Relaxed crystal structures

YMgAl (F-43m), relaxed in r2SCAN:
{"group": "F-43m", "cell": {"a": 6.869}, "sites": [["Y", "4a", 0, 0, 0], ["Mg", "4b", 0.5, 0.5, 0.5], ["Al", "4c", 0.25, 0.25, 0.25]]}

ScMgGa (F-43m), relaxed in r2SCAN:
{"group": "F-43m", "cell": {"a": 6.447}, "sites": [["Sc", "4a", 0, 0, 0], ["Mg", "4b", 0.5, 0.5, 0.5], ["Ga", "4c", 0.25, 0.25, 0.25]]}

ScMgIn (F-43m), relaxed in r2SCAN:
{"group": "F-43m", "cell": {"a": 6.783}, "sites": [["Sc", "4a", 0, 0, 0], ["Mg", "4b", 0.5, 0.5, 0.5], ["In", "4c", 0.25, 0.25, 0.25]]}

YMgTl (F-43m), relaxed in r2SCAN:
{"group": "F-43m", "cell": {"a": 7.003}, "sites": [["Y", "4a", 0, 0, 0], ["Mg", "4b", 0.5, 0.5, 0.5], ["Tl", "4c", 0.25, 0.25, 0.25]]}

LuMgTl (F-43m), relaxed in r2SCAN:
{"group": "F-43m", "cell": {"a": 6.897}, "sites": [["Lu", "4a", 0, 0, 0], ["Mg", "4b", 0.5, 0.5, 0.5], ["Tl", "4c", 0.25, 0.25, 0.25]]}
